Relaxed structures: amorphous Si72Y17Sc11 oxynitride with 30% N

A learned potential made each cell by melting and quenching, and set its density. DFT then relaxed only the atoms.

A cell of the glass (N15O35Sc4Si22Y5), relaxed in r2SCAN:
81
Lattice="10.1478 0 0 0 10.1478 0 0 0 10.1478" pbc="T T T"
O 8.035 9.807 0.237
O 0.613 2.619 0.409
N 5.72 8.244 0.367
O 1.624 5.012 0.673
Si 6.166 6.651 0.846
Si 4.737 1.799 1.111
Y 3.447 8.448 1.327
O 4.729 3.402 1.485
Si 0.641 3.902 1.473
O 4.762 6.257 1.612
Si 7.854 0.416 1.659
N 6.274 1.166 1.806
O 8.771 1.692 1.849
N 9.177 4.497 1.782
Sc 7.498 3.152 2.004
O 3.929 0.691 2.119
N 7.428 6.798 2.112
Sc 3.399 4.9 2.35
O 10.144 7.024 2.648
Si 8.905 5.948 2.653
N 1.707 3.757 2.771
O 7.93 9.459 2.874
O 2.681 6.903 2.986
N 1.685 9.263 3.032
Si 5.292 0.431 3.054
O 5.431 8.886 3.058
Si 7.036 8.128 3.157
Si 1.275 7.683 3.405
O 7.27 3.365 3.925
Si 1.4 3.086 4.26
O 4.224 5.083 4.276
Si 1.816 0.071 4.372
O 5.327 1.114 4.446
O 2.139 1.633 4.398
N 8.778 5.535 4.393
N 9.942 2.801 4.585
Y 4.499 7.356 4.571
Si 8.656 3.85 4.707
N 6.873 7.54 4.724
O 1.08 7.513 5.06
O 3.031 9.612 5.313
O 0.464 10.025 5.449
O 2.079 4.032 5.451
Si 8.028 6.563 5.536
Si 3.469 4.79 5.704
Y 6.1 2.567 5.879
O 8.92 7.97 6.031
O 7.721 0.712 6.107
Si 0.307 8.485 6.094
O 5.208 8.882 6.07
Sc 9.452 1.623 6.222
O 8.212 3.392 6.231
O 3.289 6.392 6.226
Sc 7.12 9.107 6.515
Si 3.976 9.732 6.633
O 4.466 4.02 6.69
N 7.56 5.835 6.973
O 4.507 1.061 7.084
O 5.236 6.893 7.73
O 0.649 8.659 7.658
Si 3.622 7.027 7.782
N 3.264 8.746 7.844
O 9.934 2.359 8.062
N 6.386 2.726 8.227
Si 6.728 6.537 8.24
Y 8.395 4.127 8.316
Si 5.444 1.366 8.488
O 7.499 8.019 8.465
O 6.27 10.085 8.472
O 0.154 5.191 8.615
O 1.666 0.755 8.703
O 2.179 3.466 8.741
Si 1.821 9.268 8.668
N 3.026 5.943 8.858
Si 1.088 2.246 9.042
Y 4.621 4.045 8.996
Si 1.641 5.057 9.154
Si 6.836 9.038 9.596
N 4.342 1.634 9.689
N 6.604 5.593 9.669
O 1.869 8.664 10.127

A cell of the glass (N15O35Sc3Si22Y6), relaxed in r2SCAN:
81
Lattice="10.1704 0 0 0 10.1704 0 0 0 10.1704" pbc="T T T"
O 4.388 5.486 0.126
N 9.496 6.723 0.093
N 5.24 2.893 0.504
Si 4.236 4.105 1.023
O 10.055 4.63 1.047
O 4.431 8.382 1.031
O 7.661 8.362 1.112
N 0.871 1.481 1.174
O 2.682 3.536 1.193
O 7.403 5.433 1.159
Si 0.272 10.059 1.196
O 3.534 0.864 1.275
O 7.582 2.535 1.399
Si 8.945 5.864 1.493
N 6.088 0.298 1.696
Si 2.382 1.935 1.72
Si 6.052 2.007 1.67
Sc 9.494 2.674 1.801
Y 5.572 6.677 1.777
N 1.379 8.892 1.801
Si 4.466 9.784 1.822
O 8.983 0.254 2.032
Si 7.529 9.674 2.095
N 4.639 4.71 2.608
O 9.08 6.445 2.974
Si 2.348 8.541 3.124
O 5.443 2.266 3.24
O 2.415 2.257 3.326
O 2.746 6.939 3.38
N 3.856 9.441 3.397
Y 2.459 4.654 3.519
O 9.443 3.501 3.582
O 7.376 9.262 3.721
Si 5.331 3.809 3.908
O 6.041 6.951 3.893
O 6.914 3.956 4.412
O 8.172 1.457 4.51
Sc 7.91 7.067 4.454
O 1.601 8.96 4.526
Si 8.321 3.107 4.662
Y 3.852 1.229 4.797
N 4.005 3.866 4.984
Si 8.03 10.107 5.017
Y 4.351 7.808 5.133
O 9.242 8.981 5.171
Si 0.598 8.814 5.743
O 1.712 4.73 6.033
O 5.426 1.969 6.233
O 8.892 3.328 6.151
O 8.107 6.282 6.249
O 3.784 9.697 6.317
O 2.406 2.229 6.446
Si 3.104 3.789 6.415
O 0.669 7.336 6.394
N 7.269 10.111 6.505
O 3.154 6.67 6.633
O 0.888 10.08 6.685
N 5.8 7.636 6.918
Si 1.644 6.135 6.971
Si 6.364 1.228 7.256
Si 1.515 1.208 7.431
Si 7.142 6.682 7.457
Si 6.561 8.99 7.644
Si 9.042 2.936 7.707
O 3.765 4.301 7.759
O 0.203 2.003 7.929
Si 3.872 9.748 7.963
O 7.515 2.206 8.058
N 5.528 0.063 8.301
O 6.368 5.511 8.274
Sc 4.356 6.179 8.258
O 2.643 0.618 8.453
N 7.701 8.01 8.517
N 1.323 5.924 8.633
O 3.468 8.325 8.654
N 9.087 4.191 8.793
Si 10.144 5.296 9.467
Y 6.932 3.951 9.67
Y 1.648 7.995 9.89
Si 8.701 8.212 9.89
N 9.937 9.358 9.887

A cell of the glass (N15O35Sc4Si22Y5), relaxed in r2SCAN:
81
Lattice="10.1478 0 0 0 10.1478 0 0 0 10.1478" pbc="T T T"
Si 6.113 8.024 0.051
Si 0.245 2.501 0.244
O 3.388 10.05 0.246
O 5.809 1.455 0.254
Y 8.705 5.215 0.774
N 6.415 6.455 0.751
O 0.602 1.146 1.064
Sc 3.086 4.428 1.075
O 9.732 7.655 1.082
O 6.363 9.149 1.172
O 9.543 3.368 1.323
Si 6.26 0.663 1.547
Si 1.194 7.695 1.47
Sc 2.477 0.905 1.64
O 7.768 0.787 2.108
N 1.655 6.204 2.245
O 3.038 2.844 2.299
N 4.32 5.562 2.403
O 1.541 9.013 2.421
Si 5.961 5.996 2.466
O 6.894 4.619 2.69
Y 8.2 8.716 2.657
O 5.231 0.73 2.835
Y 9.42 1.965 3.106
Si 3.152 6.358 3.307
O 9.167 5.257 3.352
N 6.7 7.135 3.454
O 0.951 3.817 3.556
N 1.615 1.214 3.655
Si 0.717 5.528 3.716
Si 2.238 2.78 3.769
O 3.6 7.802 3.766
O 9.611 9.899 3.764
Si 1.068 9.784 3.882
Si 7.802 4.581 4.104
O 0.189 7.078 4.316
Si 5.552 0.327 4.426
O 6.765 9.374 4.407
N 8.195 3.061 4.651
N 2.306 5.672 4.706
Si 6.703 7.801 5.035
N 2.994 2.98 5.227
O 4.212 10.014 5.159
O 6.191 1.489 5.302
O 6.895 5.285 5.334
O 1.597 9.324 5.312
O 8.244 7.722 5.72
Si 9.694 7.01 5.816
Si 2.914 4.526 5.865
Y 3.189 7.89 5.864
Si 7.38 2.373 5.979
O 4.405 5.094 6.245
O 9.604 5.375 6.239
Y 2.763 0.962 6.282
N 5.564 7.831 6.283
Si 5.998 4.824 6.658
O 8.525 1.463 6.775
N 6.455 3.267 7.121
N 0.666 7.286 7.115
N 1.892 4.569 7.347
O 1.024 1.936 7.5
Si 0.496 5.591 7.545
O 2.86 9.26 7.819
Si 9.663 1.284 7.903
Si 5.89 7.519 7.867
O 3.528 2.395 8.044
N 6.147 5.841 8.066
Si 2.062 3.101 8.278
O 9.852 9.892 8.316
Sc 5.474 2.682 8.905
O 7.136 8.149 8.884
Sc 10.142 8.085 8.871
O 9.938 5.723 9.03
O 9.323 2.192 9.2
N 4.724 7.981 9.196
Si 3.256 8.872 9.327
Si 6.022 5.243 9.664
O 4.591 4.422 9.838
N 1.672 3.292 9.905
O 7.109 4.086 9.894
O 1.892 7.964 10.084

A cell of the glass (N14O33Sc3Si21Y5), relaxed in r2SCAN:
76
Lattice="9.9479 0 0 0 9.9479 0 0 0 9.9479" pbc="T T T"
O 8.28 6.581 0.302
Y 9.177 9.817 0.267
N 4.933 0.507 0.41
O 1.053 2.425 0.419
O 2.442 9.494 0.481
N 5.667 5.539 0.567
N 0.799 5.406 0.917
Si 5.796 9.024 0.927
N 5.885 2.932 0.998
O 3.293 4.301 1.222
Si 2.507 5.83 1.214
O 7.366 9.258 1.152
Si 7.207 5.893 1.309
Si 3.587 0.138 1.442
Si 4.923 4.262 1.437
N 8.107 4.454 1.828
Si 1.274 2.072 1.962
O 2.78 1.386 2.262
Si 6.946 3.264 2.342
Si 9.754 4.818 2.268
N 4.656 8.852 2.268
O 0.242 0.735 2.371
O 6.91 6.881 2.546
O 2.686 6.507 2.632
N 0.563 3.378 2.948
N 5.628 4.233 3.036
O 7.42 1.977 3.134
O 9.704 6.025 3.378
Si 4.82 8.008 3.825
Si 0.013 0.308 3.958
O 8.601 9.47 4.331
Y 1.577 7.069 4.418
Y 7.798 7.24 4.403
O 3.432 8.458 4.532
O 6.096 8.766 4.519
Si 0.044 3.244 4.597
O 3.525 4.111 4.63
Si 5.058 4.704 4.558
O 1.157 9.363 4.648
Y 6.557 0.886 4.761
O 0.094 1.645 4.916
N 5.12 6.447 4.89
O 8.476 3.746 4.99
O 1.024 4.07 5.582
O 9.718 7.274 5.792
N 5.85 3.756 5.892
Si 2.591 4.439 5.948
O 4.504 1.337 5.972
Sc 3.034 9.728 6.015
N 2.67 6.097 6.215
Si 7.509 4.113 6.282
O 7.824 5.724 6.5
Si 4.201 6.779 6.511
O 7.662 0.801 6.595
Sc 9.595 9.404 6.642
Si 4.622 2.746 6.861
O 3.935 8.303 7.11
N 3.106 3.446 7.226
Si 9.089 6.63 7.179
O 1.545 9.361 7.307
O 8.059 3.241 7.552
O 5.041 6.124 7.787
O 8.581 8.081 7.766
Si 8.114 1.644 7.886
O 9.537 0.958 8.241
O 5.289 2.395 8.302
N 0.075 5.728 8.258
Y 1.601 4.029 8.92
Sc 2.313 8.317 8.883
O 7.345 1.336 9.308
Si 4.829 6.508 9.382
Si 5.795 1.8 9.725
N 3.113 6.454 9.687
O 5.498 7.969 9.657
Si 9.826 6.453 9.775
O 0.458 7.98 9.847

A cell of the glass (N14O33Sc3Si21Y5), relaxed in r2SCAN:
76
Lattice="9.9479 0 0 0 9.9479 0 0 0 9.9479" pbc="T T T"
Y 0.517 5.711 0.247
O 9.186 0.393 0.333
O 5.134 9.015 0.318
Y 1.728 2.474 0.358
N 3.851 1.352 0.55
Y 6.402 7.236 0.634
Si 9.005 8.687 0.554
O 8.249 5.021 0.901
O 4.375 6 1.172
O 2.412 8.7 1.262
O 0.888 4.052 1.665
N 8.228 7.944 1.823
O 7.457 2.865 1.993
O 4.631 3.618 1.953
Si 4.197 2.058 2.076
Sc 4.238 9.273 2.251
Si 7.843 4.467 2.409
N 1.035 6.519 2.428
Si 4.838 5.1 2.492
O 6.455 5.332 2.635
Si 1.634 8.076 2.577
O 2.677 1.922 2.688
O 5.846 8.196 2.713
N 5.396 1.109 2.807
Si 0.752 4.97 3.07
O 0.536 9.271 3.104
Si 6.944 1.641 3.191
Si 7.392 8.537 3.179
N 7.946 0.231 3.477
N 9.024 4.573 3.639
O 2.857 8.348 3.663
O 9.778 2.041 3.751
O 4.138 5.565 3.839
Si 9.612 0.399 3.994
O 1.612 4.37 4.263
N 7.214 2.71 4.587
O 4.388 3.067 4.69
Si 8.928 3.158 4.677
O 7.445 7.828 4.686
Y 2.333 2.477 4.75
Si 4.434 5.682 5.437
N 0.435 0.336 5.539
Si 5.767 3.108 5.497
Sc 2.143 8.995 5.46
O 4.903 7.24 5.577
O 3.548 0.501 5.737
Si 6.368 7.862 5.909
N 5.759 4.741 6.087
N 9.685 2.951 6.312
O 6.044 9.398 6.311
O 3.125 5.461 6.373
Si 4.884 0.543 6.654
O 5.607 1.994 6.689
Si 0.066 1.238 6.947
N 1.941 7.897 7.077
O 6.894 6.944 7.169
Si 2.109 6.261 7.406
Si 6.492 5.38 7.5
Si 9.588 4.108 7.635
O 8.618 0.754 7.653
O 7.909 4.533 7.785
N 0.735 5.344 7.823
O 1.261 1.105 8.09
O 4.355 0.231 8.176
O 3.034 6.45 8.887
N 5.676 5.206 9.004
Y 2.214 9.016 8.953
Si 7.968 0.409 9.086
O 9.53 3.298 9.106
O 7.755 8.707 9.304
N 6.64 1.376 9.453
Si 5.102 0.61 9.634
Si 4.037 5.297 9.58
Sc 7.488 3.415 9.679
O 2.997 4.075 9.677
O 0.304 7.927 9.823

A cell of the glass (N14O33Sc3Si21Y5), relaxed in r2SCAN:
76
Lattice="9.9479 0 0 0 9.9479 0 0 0 9.9479" pbc="T T T"
O 5.153 3.916 0.173
N 1.602 8.762 0.214
Sc 6.019 9.791 0.553
O 6.381 1.889 0.839
O 7.685 5.974 0.782
O 4.291 8.669 1.023
O 8.219 9.804 0.962
O 9.151 2.417 1.15
O 2.195 2.287 1.268
O 9.67 7.639 1.528
Si 1.007 8.715 1.751
Si 8.924 0.985 1.856
Y 7.401 3.612 1.923
Si 8.688 6.449 2.042
N 0.475 0.387 2.455
Si 1.794 1.636 2.638
N 9.277 4.999 2.602
O 5.891 9.934 2.866
O 7.641 7.19 3.037
O 7.982 1.509 3.112
N 1.94 8.292 3.064
Sc 4.023 9.244 3.157
O 2.966 0.918 3.448
O 1.233 3.002 3.586
Si 0.477 4.662 3.731
O 1.815 5.619 3.676
O 6.594 3.867 3.844
O 4.117 6.966 3.797
Si 6.959 0.534 3.965
Si 2.46 7.038 3.983
Si 7.771 7.645 4.595
Y 0.397 9.344 4.85
N 7.831 9.317 4.805
O 6.314 1.573 5.121
Si 4.981 7.148 5.235
O 9.234 7.187 5.195
Si 1.264 3.019 5.345
Si 6.433 3.256 5.293
O 6.56 6.778 5.307
O 4.89 8.761 5.311
N 0.205 4.359 5.383
O 2.151 7.858 5.467
N 0.813 1.465 5.722
O 2.699 3.635 5.786
O 5.197 3.9 6.099
O 7.686 3.449 6.341
N 4 6.298 6.353
Si 3.796 4.541 6.565
O 3.909 0.966 6.739
Sc 9.74 5.937 6.666
Y 5.822 0.1 6.958
Si 2.799 7.452 6.975
O 0.022 9.394 7.189
Si 0.398 1.037 7.282
N 1.526 6.538 7.604
Si 7.87 2.89 7.864
Si 3.297 0.524 8.141
N 9.194 1.917 8.131
N 3.377 8.672 8.127
O 6.376 2.269 8.191
N 3.415 4.45 8.231
O 8.466 6.656 8.242
O 1.752 1.173 8.294
O 6.863 9.171 8.747
Si 2.135 5.563 8.839
O 5.919 5.944 8.793
O 7.951 4.171 8.908
Si 7.493 5.72 9.116
Y 9.016 8.719 9.072
Si 4.533 5.229 9.303
N 4.398 1.02 9.354
O 0.887 4.84 9.497
Si 5.398 2.336 9.576
Y 0.83 2.771 9.708
N 3.342 6.379 9.823
Si 3.147 8.144 9.86
